Relaxed point defects in ZnTa2O6 (Pbcn)

Each is one defect in a periodic cell, named by the atoms that it adds and removes. Nearby atoms may have rearranged, and its site needn't be the most stable one. Unless it was free, the lattice is the bulk crystal's, which may come from another functional.

One Zn vacancy (O192Ta64Zn31, charge -2), loosely relaxed in r2SCAN:
287
Lattice="0 -11.4667 -10.0692 0 11.4667 -10.0692 14.1808 0 -10.0692" pbc="T T T"
O 12.942 0.553 -27.144
Zn 14.176 -0.885 -26.494
Ta 11.918 1.828 -26.496
O 10.714 -2.154 -25.592
O 10.527 0.715 -25.583
O 12.81 -3.48 -24.808
O 8.443 -0.596 -24.808
O 12.808 2.269 -24.809
O 13.077 -0.692 -24.71
O 13.053 5.069 -24.738
Ta 11.916 -1.852 -23.958
Ta 9.358 1.025 -23.962
Ta 11.915 3.881 -23.964
Zn 14.176 0.947 -23.923
O 10.713 -3.583 -23.068
O 10.558 -0.714 -23.072
O 10.71 2.154 -23.066
O 10.555 5.021 -23.072
O 5.737 -0.596 -23.021
O 12.815 -2.277 -22.291
O 8.453 0.592 -22.293
O 12.816 3.464 -22.294
O 13.051 -5.071 -22.221
O 8.222 -2.204 -22.22
O 13.056 0.666 -22.218
O 8.22 3.53 -22.22
O 13.053 6.4 -22.218
Ta 11.914 -3.894 -21.433
Zn 7.09 -3.813 -21.394
Ta 4.821 -1.017 -21.36
Ta 9.36 -1.02 -21.442
Zn 14.179 -0.948 -21.401
Ta 11.915 1.845 -21.44
Zn 7.092 1.918 -21.398
Ta 9.362 4.711 -21.44
Zn 14.179 4.786 -21.401
Ta 11.916 7.585 -21.433
O 10.683 -7.868 -20.568
O 10.549 -5.018 -20.559
O 5.968 -2.199 -20.581
O 10.717 -2.155 -20.555
O 10.56 0.71 -20.554
O 5.97 3.529 -20.576
O 10.716 3.574 -20.555
O 10.55 6.438 -20.562
O 5.743 0.594 -20.497
O 12.763 -9.137 -19.814
O 8.434 -6.321 -19.785
O 12.819 -3.464 -19.777
O 8.457 -0.599 -19.778
O 12.819 2.267 -19.778
O 8.451 5.13 -19.782
O 12.806 7.98 -19.772
O 13.002 10.743 -19.758
O 13.05 -6.382 -19.706
O 8.222 -3.532 -19.699
O 3.654 -0.71 -19.716
O 13.054 -0.668 -19.703
O 3.48 2.154 -19.713
O 8.224 2.2 -19.702
O 13.054 5.063 -19.703
Ta 11.934 -7.599 -18.934
Ta 9.359 -4.72 -18.914
Zn 7.092 -1.921 -18.881
Ta 11.914 -1.848 -18.919
Ta 9.361 1.018 -18.92
Zn 7.09 3.811 -18.879
Ta 11.914 3.886 -18.919
Ta 9.357 6.751 -18.925
Ta 11.913 9.633 -18.916
Ta 4.823 -4.716 -18.835
Ta 2.266 -1.834 -18.844
Ta 4.823 1.018 -18.842
O 5.968 -3.535 -18.059
O 5.971 2.197 -18.058
O 10.7 -9.313 -18.047
O 10.538 -6.449 -18.047
O 5.729 -6.337 -17.978
O 10.717 -3.577 -18.04
O 1.375 -3.486 -17.988
O 1.178 -0.723 -18.002
O 10.559 -0.712 -18.038
O 5.743 -0.6 -17.976
O 10.719 2.152 -18.04
O 10.554 5.015 -18.042
O 5.746 5.146 -17.975
O 10.702 7.866 -18.028
O 10.526 10.756 -18.044
O 1.417 2.33 -17.946
O 12.816 -8 -17.26
O 8.446 -5.132 -17.259
O 12.821 -2.27 -17.262
O 8.455 0.595 -17.262
O 12.82 3.459 -17.262
O 8.446 6.323 -17.267
O 12.82 9.168 -17.26
O 8.21 -7.938 -17.184
O 13.052 -5.067 -17.181
O 3.63 -5.028 -17.198
O 3.484 -2.175 -17.201
O 8.222 -2.201 -17.184
O 3.643 0.705 -17.198
O 13.053 0.664 -17.186
O 8.222 3.529 -17.186
O 3.497 3.599 -17.193
O 13.051 6.382 -17.185
O 8.212 9.268 -17.179
Zn 7.088 -9.549 -16.362
Ta 9.363 -6.758 -16.413
Ta 11.913 -3.888 -16.401
Zn 7.09 -3.812 -16.36
Ta 9.361 -1.023 -16.397
Ta 11.914 1.842 -16.398
Zn 7.091 1.917 -16.362
Ta 9.357 4.712 -16.402
Ta 11.92 7.576 -16.41
Zn 7.09 7.654 -16.366
Ta 9.359 10.45 -16.4
Ta 4.818 -6.756 -16.32
Ta 2.265 -3.882 -16.327
Ta 4.82 -1.028 -16.33
Ta 2.261 1.842 -16.345
Ta 4.833 4.715 -16.321
O 5.96 -7.937 -15.54
O 10.696 -7.87 -15.5
O 1.127 -5.066 -15.542
O 5.731 -5.139 -15.463
O 10.555 -5.018 -15.525
O 1.361 -2.272 -15.467
O 5.965 -2.202 -15.539
O 10.719 -2.157 -15.521
O 5.735 0.593 -15.46
O 1.127 0.678 -15.521
O 10.556 0.709 -15.522
O 1.367 3.468 -15.457
O 5.973 3.531 -15.537
O 10.713 3.574 -15.53
O 5.737 6.339 -15.455
O 10.549 6.442 -15.524
O 5.958 9.262 -15.541
O 8.447 -6.323 -14.751
O 8.21 -9.262 -14.664
O 3.625 -6.446 -14.688
O 3.467 -3.58 -14.68
O 8.22 -3.53 -14.667
O 12.821 -3.462 -14.744
O 3.626 -0.711 -14.686
O 13.047 -0.667 -14.675
O 8.453 -0.598 -14.745
O 3.471 2.165 -14.679
O 8.22 2.199 -14.669
O 12.818 2.271 -14.746
O 3.635 5.026 -14.68
O 8.447 5.136 -14.747
O 13.05 5.062 -14.667
O 3.467 7.884 -14.692
O 8.217 7.938 -14.67
Ta 9.356 -4.716 -13.887
Ta 11.918 -1.845 -13.873
Ta 9.364 1.026 -13.876
Ta 11.906 3.885 -13.88
Ta 9.358 6.756 -13.89
Ta 4.823 -10.442 -13.798
Ta 2.265 -7.585 -13.796
Zn 7.09 -7.647 -13.845
Zn 0 -4.791 -13.845
Ta 4.824 -4.716 -13.804
Zn 7.09 -1.918 -13.845
Ta 2.262 -1.845 -13.818
Ta 4.817 1.026 -13.815
Zn 7.09 3.81 -13.845
Ta 2.274 3.885 -13.81
Zn 0 6.675 -13.845
Ta 4.823 6.756 -13.801
Zn 7.09 9.548 -13.845
O 5.971 -9.262 -13.027
O 1.372 -9.198 -12.951
O 1.127 -6.398 -13.023
O 10.713 -3.581 -13.011
O 5.961 -3.53 -13.024
O 1.133 -0.667 -13.016
O 10.554 -0.711 -13.005
O 5.96 2.198 -13.022
O 10.709 2.165 -13.012
O 10.545 5.026 -13.011
O 1.131 5.062 -13.024
O 5.964 7.938 -13.02
O 1.37 7.987 -12.952
O 5.733 -6.323 -12.94
O 1.36 -3.462 -12.947
O 5.727 -0.598 -12.945
O 1.362 2.272 -12.944
O 5.733 5.136 -12.944
O 3.653 -10.751 -12.177
O 3.485 -7.87 -12.191
O 8.45 -5.139 -12.228
O 3.625 -5.018 -12.166
O 12.819 -2.272 -12.224
O 3.461 -2.157 -12.17
O 8.215 -2.202 -12.152
O 8.445 0.593 -12.231
O 3.624 0.708 -12.168
O 13.053 0.678 -12.169
O 8.208 3.531 -12.153
O 12.814 3.468 -12.234
O 3.467 3.574 -12.161
O 8.443 6.339 -12.235
O 3.632 6.442 -12.167
O 3.466 9.313 -12.168
Ta 9.36 -1.028 -11.36
Ta 9.347 4.715 -11.37
Ta 2.262 -9.639 -11.264
Ta 4.817 -6.758 -11.277
Zn 0 -6.689 -11.325
Ta 2.267 -3.888 -11.29
Zn 7.091 -3.812 -11.33
Ta 4.819 -1.023 -11.294
Ta 2.266 1.842 -11.292
Ta 11.919 1.842 -11.345
Zn 7.09 1.917 -11.329
Ta 4.823 4.712 -11.289
Ta 2.26 7.575 -11.281
O 1.238 -10.914 -10.616
O 1.128 -5.067 -10.509
O 5.958 -2.201 -10.507
O 10.696 -2.176 -10.49
O 1.127 0.664 -10.505
O 10.537 0.705 -10.493
O 5.958 3.528 -10.505
O 1.13 6.382 -10.505
O 1.364 -8 -10.431
O 5.734 -5.132 -10.432
O 1.359 -2.269 -10.429
O 5.725 0.595 -10.429
O 1.36 3.459 -10.429
O 5.734 6.323 -10.424
O 1.36 9.168 -10.431
O 3.463 -3.577 -9.651
O 3.621 -0.712 -9.653
O 8.437 -0.6 -9.715
O 3.461 2.152 -9.65
O 3.479 7.866 -9.663
O 3.642 -6.449 -9.644
O 8.212 -3.534 -9.632
O 8.21 2.197 -9.632
O 3.626 5.015 -9.649
Ta 2.246 -7.599 -8.756
Zn 0 -4.793 -8.811
Ta 4.821 -4.72 -8.776
Zn 7.089 -1.921 -8.809
Ta 2.266 -1.848 -8.771
Zn 0 0.945 -8.811
Ta 4.82 1.017 -8.771
Ta 9.357 1.018 -8.849
Zn 7.09 3.811 -8.811
Ta 2.266 3.886 -8.772
Zn 0 6.681 -8.811
O 1.13 -6.382 -7.985
O 5.958 -3.533 -7.992
O 1.126 -0.668 -7.988
O 5.957 2.199 -7.988
O 1.126 5.063 -7.988
O 1.361 -3.464 -7.914
O 5.723 -0.598 -7.912
O 1.361 2.267 -7.912
O 8.437 0.594 -7.194
O 3.631 -5.018 -7.132
O 3.464 -2.155 -7.136
O 3.62 0.71 -7.137
O 3.464 3.574 -7.136
Zn 0 -6.689 -6.297
Ta 2.266 -3.894 -6.257
Zn 0.001 -0.948 -6.289
Ta 2.266 1.845 -6.25
Zn 0.001 4.786 -6.29
Ta 4.82 -1.02 -6.249
O 1.129 -5.071 -5.47
O 1.125 0.666 -5.472
O 1.365 -2.276 -5.4
O 5.727 0.592 -5.398
O 1.365 3.464 -5.397
O 3.622 -0.714 -4.619
O 3.47 2.154 -4.625
Zn 0.004 0.947 -3.768
Ta 2.264 -1.852 -3.733
O 1.103 -0.692 -2.981
Zn 0.004 -0.885 -1.198
